Relaxed crystal structures

In2ZrCl6 (Fm-3m), relaxed in rev-vdW-DF2:
{"group": "Fm-3m", "cell": {"a": 9.97}, "sites": [["Zr", "4a", 0, 0, 0], ["In", "8c", 0.25, 0.25, 0.25], ["Cl", "24e", 0.2477, 0, 0]]}

InCl (Cmcm), relaxed in rev-vdW-DF2:
{"group": "Cmcm", "cell": {"a": 4.283, "b": 12.189, "c": 4.479}, "sites": [["In", "4c", 0, 0.3895, 0.25], ["Cl", "4c", 0, 0.1544, 0.25]]}

CuInCl4 (I-4), relaxed in rev-vdW-DF2:
{"group": "I-4", "cell": {"a": 5.343, "c": 10.917}, "sites": [["Cu", "2a", 0, 0, 0], ["In", "2c", 0, 0.5, 0.25], ["Cl", "8g", 0.2619, 0.2433, 0.1213]]}

CsInTeCl6 (F-43m), relaxed in rev-vdW-DF2:
{"group": "F-43m", "cell": {"a": 10.243}, "sites": [["Te", "4a", 0, 0, 0], ["In", "4c", 0.25, 0.25, 0.25], ["Cs", "4d", 0.75, 0.75, 0.75], ["Cl", "24f", 0.2503, 0, 0]]}

CsInCl3 (Fm-3m), relaxed in rev-vdW-DF2:
{"group": "Fm-3m", "cell": {"a": 10.96}, "sites": [["In", "4a", 0, 0, 0], ["In", "4b", 0.5, 0.5, 0.5], ["Cs", "8c", 0.25, 0.25, 0.25], ["Cl", "24e", 0.2325, 0, 0]]}

CsInTiCl6 (F-43m), relaxed in rev-vdW-DF2:
{"group": "F-43m", "cell": {"a": 10.734}, "sites": [["Ti", "4a", 0, 0, 0], ["In", "4b", 0.5, 0.5, 0.5], ["Cs", "4c", 0.25, 0.25, 0.25], ["Cl", "24f", 0.2195, 0, 0]]}

Cs2CuInCl6 (R3m), relaxed in rev-vdW-DF2:
{"group": "R3m", "cell": {"a": 7.318, "c": 18.559}, "sites": [["In", "3a", 0, 0, 0], ["Cu", "3a", 0, 0, 0.4337], ["Cs", "3a", 0, 0, 0.2513], ["Cs", "3a", 0, 0, 0.7623], ["Cl", "9b", 0.1573, -0.1573, 0.0962], ["Cl", "9b", -0.1672, 0.1672, -0.0677]]}

Cu3InCl6 (P31m), relaxed in rev-vdW-DF2:
{"group": "P31m", "cell": {"a": 6.561, "c": 6.299}, "sites": [["In", "1a", 0, 0, 0], ["Cu", "3c", 0.386, 0, 0.5196], ["Cl", "1a", 0, 0, 0.3917], ["Cl", "2b", "1/3", "2/3", 0.3601], ["Cl", "3c", 0.3484, 0, 0.8777]]}
